Relaxed structures: R-3c AlF3(01-12) on P63mc AlN(10-10)

2 cells of AlF3(01-12) on 3 of AlN(10-10), with [01-1-1] along [0001]; the film is strained by −0.5% and −3.0% in the plane and −0.7% along its normal. The learned potential PET-MAD placed the film on the substrate, for up to three pairs of terminations. DFT then relaxed up to 6 Å on each side of the interface, with the rest of the substrate held and the rest of the film rigid, and the same atoms of each slab alone.

The strained slab of R-3c AlF3(01-12) alone (24 Al and 72 F atoms), relaxed in r2SCAN+rVV10:
96
Lattice="0 4.9718 0 -9.3047 0 0 0 0 34.56" pbc="T T F"
F -8.986 2.984 6.954
F -4.327 2.985 6.953
F -2.263 2.064 8.248
F -7.376 4.599 8.201
F -2.726 4.6 8.194
F -6.913 2.068 8.255
Al -8.392 3.103 8.505
Al -3.738 3.103 8.506
Al -1.454 0.638 8.847
Al -6.105 0.641 8.85
F -5.124 4.175 9.042
F -0.477 4.17 9.042
F -9.291 1.583 9.052
F -4.633 1.581 9.054
F -7.886 3.231 10.339
F -3.234 3.229 10.341
F -6.691 0.745 10.477
F -2.035 0.741 10.476
F -5.191 2.376 11.718
F -0.543 2.381 11.717
F -9.301 4.874 11.711
F -4.642 4.879 11.717
Al -8.4 3.367 12.077
Al -3.746 3.367 12.079
Al -6.079 0.882 12.163
Al -1.426 0.884 12.162
F -7.524 1.87 12.533
F -2.87 1.871 12.536
F -6.959 4.337 12.523
F -2.304 4.338 12.522
F -5.517 1.02 13.842
F -0.864 1.02 13.842
F -8.927 3.505 13.841
F -4.275 3.505 13.841
F -7.498 0.138 15.164
F -2.846 0.138 15.164
F -6.944 2.622 15.164
F -2.292 2.622 15.164
Al -6.058 1.118 15.558
Al -1.405 1.118 15.558
Al -8.384 3.605 15.558
Al -3.731 3.605 15.558
F -9.271 2.102 15.951
F -4.619 2.102 15.951
F -5.171 4.586 15.951
F -0.519 4.586 15.951
F -6.601 1.216 17.274
F -1.949 1.216 17.274
F -7.843 3.703 17.275
F -3.191 3.703 17.275
F -9.27 0.333 18.598
F -4.618 0.333 18.598
F -5.172 2.82 18.598
F -0.52 2.82 18.598
Al -6.058 1.316 18.991
Al -1.405 1.316 18.991
Al -8.384 3.801 18.992
Al -3.732 3.801 18.992
F -7.497 2.297 19.385
F -2.845 2.297 19.385
F -6.945 4.785 19.385
F -2.293 4.785 19.385
F -5.517 1.413 20.709
F -0.864 1.413 20.709
F -8.927 3.899 20.708
F -4.275 3.899 20.708
F -7.498 0.531 22.031
F -2.846 0.531 22.031
F -6.944 3.015 22.031
F -2.292 3.015 22.031
Al -8.389 4 22.392
Al -3.737 4 22.392
Al -6.066 1.518 22.474
Al -1.413 1.518 22.474
F -5.168 0.009 22.842
F -0.516 0.009 22.842
F -9.266 2.502 22.84
F -4.614 2.502 22.84
F -7.781 4.129 24.079
F -3.129 4.129 24.079
F -6.582 1.644 24.219
F -1.929 1.644 24.219
F -4.691 0.704 25.533
F -0.038 0.704 25.533
F -5.184 3.293 25.508
F -0.532 3.293 25.508
Al -8.362 4.233 25.707
Al -3.71 4.233 25.707
Al -6.08 1.773 26.062
Al -1.428 1.773 26.062
F -7.561 2.806 26.317
F -2.909 2.806 26.317
F -7.091 0.275 26.366
F -2.438 0.275 26.366
F -5.498 1.913 27.623
F -0.846 1.913 27.623
